Relaxed structures: P4/mmm MnPt(110) on Pnma SrV2O6(100)

3 cells of MnPt(110) on 1 of SrV2O6(100), with [001] along [010]; the film is strained by +4.6% and −0.1% in the plane and −2.5% along its normal. The learned potential PET-MAD placed the film on the substrate, for up to three pairs of terminations. DFT then relaxed up to 6 Å on each side of the interface, with the rest of the substrate held and the rest of the film rigid, and the same atoms of each slab alone.

The interface (18 Mn, 48 O, 18 Pt, 8 Sr and 16 V atoms), relaxed in r2SCAN+rVV10:
108
Lattice="3.6458 0 0 0 12.5364 0 0 0 46.08" pbc="T T F"
O 2.731 7.79 7.016
V 2.733 8.053 8.564
O 2.732 9.717 8.859
O 0.909 7.604 8.99
O 2.734 0.281 9.63
Sr 0.91 11.001 9.954
O 2.733 7.029 10.443
O 2.738 2.771 10.653
V 0.913 7.399 10.906
V 2.734 1.184 11.021
O 0.911 0.877 11.543
O 0.915 8.892 11.5
O 2.733 11.16 11.789
O 0.912 6.295 12.225
Sr 2.733 4.689 12.264
O 2.733 1.16 13.099
O 0.911 3.212 13.195
V 2.734 10.917 13.422
V 0.909 1.587 13.458
O 2.735 9.302 13.743
O 0.912 11.394 13.75
O 2.734 5.989 14.42
Sr 0.911 7.787 14.692
O 0.911 1.328 15.106
O 2.734 11.711 15.302
O 2.734 3.578 15.521
V 0.911 11.422 15.783
V 2.734 5.154 15.893
O 0.911 9.846 16.156
O 0.911 5.443 16.374
O 2.734 7.596 16.57
Sr 2.734 1.518 16.985
O 0.911 12.257 17.256
O 2.734 5.152 17.94
O 0.911 3.062 17.99
V 2.734 7.85 18.223
V 0.911 4.686 18.285
O 2.734 9.475 18.518
O 0.911 7.384 18.567
O 2.734 0.279 19.252
Sr 0.911 11.018 19.523
O 0.911 4.941 19.938
O 2.734 7.093 20.134
O 2.734 2.69 20.352
V 0.911 7.383 20.615
V 2.734 1.114 20.724
O 0.911 8.958 20.987
O 0.911 0.825 21.206
O 2.734 11.209 21.401
Sr 2.734 4.75 21.816
O 0.911 6.547 22.087
O 0.911 3.123 22.681
O 2.734 1.036 22.8
V 0.911 1.553 23.14
V 2.734 11.18 23.071
O 2.734 9.569 23.456
O 0.911 11.62 23.473
O 2.734 6.436 23.986
Sr 0.911 8.062 24.132
O 2.734 3.744 24.553
O 0.911 1.455 24.826
O 2.734 11.885 25.124
V 2.734 5.232 25.183
O 0.911 5.558 25.572
V 0.911 11.595 25.604
O 0.912 10.003 25.872
Sr 2.734 1.937 26.576
O 2.734 5.167 27.04
O 0.912 12.392 27.15
V 0.911 5.379 27.509
O 0.911 3.391 27.648
O 0.912 7.057 27.824
Mn 0.912 11.87 29.13
Mn 0.912 3.297 29.503
Mn 0.912 7.641 29.601
Pt 2.735 9.742 29.744
Pt 2.735 1.285 29.817
Pt 2.735 5.438 29.837
Mn 0.912 1.288 31.613
Pt 2.735 3.382 31.626
Mn 0.912 5.486 31.631
Pt 2.735 7.59 31.607
Mn 0.912 9.698 31.554
Pt 2.735 11.753 31.567
Mn 0.912 11.75 33.531
Pt 2.735 1.298 33.575
Mn 0.912 3.391 33.559
Pt 2.735 5.493 33.582
Mn 0.912 7.594 33.553
Pt 2.735 9.674 33.561
Mn 0.912 1.31 35.528
Pt 2.735 3.4 35.528
Mn 0.912 5.489 35.528
Pt 2.735 7.578 35.528
Mn 0.912 9.668 35.528
Pt 2.735 11.757 35.528
Pt 2.735 1.31 37.477
Mn 0.912 3.4 37.477
Pt 2.735 5.489 37.477
Mn 0.912 7.578 37.477
Pt 2.735 9.668 37.477
Mn 0.912 11.757 37.477
Mn 0.912 1.31 39.425
Pt 2.735 3.4 39.425
Mn 0.912 5.489 39.425
Pt 2.735 7.578 39.425
Mn 0.912 9.668 39.425
Pt 2.735 11.757 39.425

The slab of Pnma SrV2O6(100) alone (48 O, 8 Sr and 16 V atoms), relaxed in r2SCAN+rVV10:
72
Lattice="3.6458 0 0 0 12.5364 0 0 0 35.84" pbc="T T F"
O 2.731 7.79 6.679
V 2.733 8.053 8.228
O 2.732 9.717 8.522
O 0.909 7.604 8.654
O 2.734 0.281 9.293
Sr 0.91 11.001 9.618
O 2.733 7.029 10.107
O 2.738 2.771 10.317
V 0.913 7.399 10.569
V 2.734 1.184 10.684
O 0.911 0.877 11.207
O 0.915 8.892 11.164
O 2.733 11.16 11.453
Sr 2.733 4.689 11.928
O 0.912 6.295 11.889
O 2.733 1.16 12.762
O 0.911 3.212 12.859
V 0.909 1.587 13.122
V 2.734 10.917 13.086
O 2.735 9.302 13.407
O 0.912 11.394 13.413
O 2.734 5.989 14.084
Sr 0.911 7.787 14.355
O 0.911 1.328 14.77
O 2.734 11.711 14.966
O 2.734 3.578 15.184
V 0.911 11.422 15.447
V 2.734 5.154 15.556
O 0.911 9.846 15.819
O 0.911 5.443 16.038
O 2.734 7.596 16.233
Sr 2.734 1.518 16.648
O 0.911 12.257 16.92
O 2.734 5.152 17.604
O 0.911 3.062 17.653
V 0.911 4.686 17.948
V 2.734 7.85 17.887
O 0.911 7.384 18.231
O 2.734 9.475 18.182
O 2.734 0.279 18.915
Sr 0.911 11.018 19.187
O 0.911 4.941 19.602
O 2.734 7.093 19.797
O 2.734 2.69 20.016
V 0.911 7.383 20.279
V 2.734 1.114 20.388
O 0.911 8.958 20.651
O 0.911 0.825 20.869
O 2.734 11.209 21.065
Sr 2.734 4.75 21.48
O 0.911 6.547 21.751
O 2.734 1.138 22.422
O 0.911 3.235 22.434
V 2.733 10.954 22.715
V 0.911 1.619 22.753
O 2.734 9.327 22.973
O 0.911 11.393 23.068
Sr 0.911 7.854 23.903
O 2.734 6.251 23.959
O 0.912 1.383 24.387
O 2.735 11.668 24.628
O 2.735 3.647 24.661
V 0.911 11.358 25.151
V 2.736 5.135 25.27
O 0.911 9.771 25.51
O 0.911 5.514 25.74
Sr 2.734 1.526 26.227
O 0.912 12.254 26.544
O 2.734 4.926 27.182
O 0.911 2.816 27.306
V 0.911 4.479 27.61
O 0.911 4.75 29.159

The strained slab of P4/mmm MnPt(110) alone (18 Mn and 18 Pt atoms), relaxed in r2SCAN+rVV10:
36
Lattice="3.6458 0 0 0 12.5364 0 0 0 23.04" pbc="T T F"
Mn 0.908 3.504 6.547
Mn 0.908 7.683 6.547
Mn 0.908 11.862 6.547
Pt 2.732 1.419 6.728
Pt 2.732 5.598 6.728
Pt 2.732 9.777 6.728
Mn 0.909 1.421 8.559
Pt 2.732 3.509 8.568
Mn 0.909 5.6 8.559
Pt 2.732 7.688 8.568
Mn 0.909 9.779 8.559
Pt 2.732 11.867 8.568
Pt 2.732 1.419 10.53
Mn 0.909 3.509 10.53
Pt 2.732 5.598 10.53
Mn 0.909 7.687 10.53
Pt 2.732 9.777 10.53
Mn 0.909 11.866 10.53
Mn 0.909 1.419 12.494
Pt 2.732 3.508 12.494
Mn 0.909 5.598 12.494
Pt 2.732 7.687 12.494
Mn 0.909 9.776 12.494
Pt 2.732 11.866 12.494
Pt 2.732 1.419 14.443
Mn 0.909 3.508 14.443
Pt 2.732 5.598 14.443
Mn 0.909 7.687 14.443
Pt 2.732 9.776 14.443
Mn 0.909 11.866 14.443
Mn 0.909 1.419 16.391
Pt 2.732 3.508 16.391
Mn 0.909 5.598 16.391
Pt 2.732 7.687 16.391
Mn 0.909 9.776 16.391
Pt 2.732 11.866 16.391
